Relaxed surfaces of CaPoO3 (Pnma)

Miller indices refer to the conventional cell with roughly a = 6.4 Å, b = 8.1 Å, c = 5.8 Å. A slab's termination, or an adsorbate's site, needn't be the most stable one. Unless it was free, the lattice is the bulk crystal's, which may come from another functional.

A (001) slab (8 Ca, 24 O and 8 Po atoms), relaxed in r2SCAN:
40
Lattice="6.3252 0 0 0 8.2332 0 0 0 27.3933" pbc="T T F"
O 0.747 2.058 8.41
O 4.359 4.662 8.552
O 4.359 7.688 8.552
Po 2.641 2.058 9.025
Po 3.239 6.175 9.177
Ca 6.297 4.121 9.452
Ca 6.297 8.229 9.452
O 2.172 0.594 10.284
O 2.172 3.523 10.284
O 0.61 6.175 10.38
O 3.773 6.175 11.116
O 5.464 0.619 11.451
O 5.464 3.498 11.451
Ca 3.366 0.007 12.196
Po 0.344 2.058 12.24
Ca 3.366 4.109 12.196
Po 0.061 6.175 12.335
O 1.273 4.749 13.125
O 1.273 7.601 13.125
O 2.855 2.058 13.257
O 6.018 2.058 14.136
O 4.436 4.749 14.269
O 4.436 7.601 14.269
Po 3.224 6.175 15.058
Ca 0.203 0.007 15.198
Po 3.507 2.058 15.153
Ca 0.203 4.109 15.198
O 2.302 0.619 15.942
O 2.302 3.498 15.942
O 0.611 6.175 16.278
O 3.773 6.175 17.014
O 5.335 0.594 17.11
O 5.335 3.523 17.11
Ca 3.134 4.121 17.941
Ca 3.134 8.229 17.941
Po 0.077 6.175 18.216
Po 5.804 2.058 18.369
O 1.196 4.662 18.842
O 1.196 7.688 18.842
O 3.91 2.058 18.983

A (110) slab (12 Ca, 36 O and 12 Po atoms), relaxed in r2SCAN:
60
Lattice="5.7901 0 0 0 10.3824 0 0 0 30.2862" pbc="T T F"
O 3.377 0.847 7.692
Po 2.908 9.317 7.656
O 0.999 9.536 8.104
O 2.116 6.796 8.468
Ca 2.951 2.563 9.001
Ca 0.067 7.656 9.025
O 3.845 8.943 9.413
O 4.741 5.761 9.657
Po 5.709 0.652 10.06
O 4.937 2.536 10.066
O 2.085 4.311 10.123
Po 2.87 6.185 10.22
O 1.823 1.18 10.504
O 0.845 8.519 10.993
Ca 0.021 4.384 11.218
Ca 2.882 9.643 11.468
O 4.935 0.349 11.909
O 3.947 7.707 12.267
Po 2.974 2.725 12.547
O 3.809 4.573 12.615
O 0.833 6.17 12.65
Po 0.05 8.044 12.829
O 1.059 3.118 13.011
O 2.031 10.381 13.494
Ca 0.015 1.17 13.905
Ca 2.895 6.348 13.855
O 3.761 2.31 14.369
O 4.749 9.628 14.791
Po 5.74 4.673 14.955
O 4.967 6.568 15.048
O 2.072 8.097 15.238
Po 2.845 9.992 15.331
O 1.854 5.037 15.496
O 0.866 1.973 15.917
Ca 2.91 3.113 16.381
Ca 0 8.317 16.432
O 4.926 4.284 16.792
O 3.954 1.165 17.275
Po 2.945 6.621 17.458
O 3.728 8.495 17.636
Po 0.079 1.558 17.74
O 0.914 10.092 17.671
O 1.052 6.958 18.019
O 2.04 3.934 18.377
Ca 5.777 5.023 18.818
Ca 2.916 10.281 19.068
O 3.74 6.146 19.293
O 4.718 3.103 19.782
Po 5.765 8.48 20.067
O 2.041 1.746 20.221
Po 2.814 3.631 20.226
O 4.98 10.354 20.163
O 1.846 8.904 20.63
O 0.95 5.723 20.874
Ca 0.056 1.72 21.286
Ca 2.962 7.009 21.261
O 5.011 7.869 21.818
O 3.894 5.129 22.183
O 0.482 3.436 22.594
Po 0.013 5.348 22.63

A (100) slab (8 Ca, 24 O and 8 Po atoms), relaxed in r2SCAN:
40
Lattice="5.7901 0 0 0 8.2332 0 0 0 26.6429" pbc="T T F"
O 2.055 4.608 7.654
O 2.055 7.741 7.654
O 4.761 6.175 8.042
Po 2.917 2.058 8.419
Ca 0.042 4.24 8.654
Po 2.842 6.175 8.651
Ca 0.042 8.11 8.654
O 0.993 2.058 8.968
O 3.788 0.686 9.632
O 3.788 3.43 9.632
O 0.823 4.73 10.73
O 0.823 7.619 10.73
O 3.956 6.175 11.287
Po 5.709 2.058 11.613
Ca 2.893 4.128 11.708
Ca 2.893 8.222 11.708
Po 0.054 6.175 11.953
O 1.847 2.058 12.21
O 4.914 0.629 12.827
O 4.914 3.487 12.827
O 2.019 4.746 13.816
O 2.019 7.604 13.816
O 4.742 6.175 14.433
Po 2.949 2.058 14.69
Ca 5.788 0.011 14.935
Ca 5.788 4.106 14.935
Po 2.814 6.175 15.03
O 1.061 2.058 15.356
O 3.718 0.614 15.913
O 3.718 3.503 15.913
O 0.893 4.803 17.011
O 0.893 7.547 17.011
O 3.888 6.175 17.675
Ca 2.937 0.124 17.989
Po 5.737 2.058 17.992
Ca 2.937 3.993 17.989
Po 0.022 6.175 18.224
O 1.866 2.058 18.601
O 4.95 0.492 18.989
O 4.95 3.625 18.989

A (010) slab (8 Ca, 24 O and 8 Po atoms), relaxed in r2SCAN:
40
Lattice="5.7901 0 0 0 6.3252 0 0 0 31.4864" pbc="T T F"
Po 2.59 6.291 7.328
O 4.508 0.102 7.644
O 1.773 1.461 8.335
O 2.034 5.009 8.747
Ca 0.021 6.188 9.474
Ca 2.894 3.033 9.565
O 4.911 4.135 10.227
O 3.985 1.141 10.47
O 1.101 0.536 11.555
O 1.823 3.64 11.581
Po 5.685 3.036 11.738
Po 3.005 6.211 11.711
O 4.894 4.327 13.102
O 3.672 1.042 13.258
Ca 0.028 0.064 13.687
Ca 2.852 3.208 13.699
O 0.81 2.178 14.299
O 2.011 5.28 14.322
Po 2.866 0.208 15.699
O 3.917 2.725 15.748
O 4.768 5.887 15.738
Po 0.029 3.37 15.788
O 0.884 2.118 17.164
O 2.085 5.341 17.188
Ca 0.043 0.046 17.787
Ca 2.867 3.226 17.8
O 5.013 4.205 18.229
O 3.791 1.164 18.385
Po 3 6.199 19.749
Po 5.68 3.048 19.776
O 1.072 0.478 19.906
O 1.794 3.699 19.932
O 4.7 4.303 21.017
O 3.774 0.972 21.259
Ca 0.001 6.196 21.922
Ca 2.874 3.026 22.012
O 0.861 1.847 22.74
O 1.122 4.623 23.151
O 4.177 3.265 23.842
Po 0.305 3.128 24.158
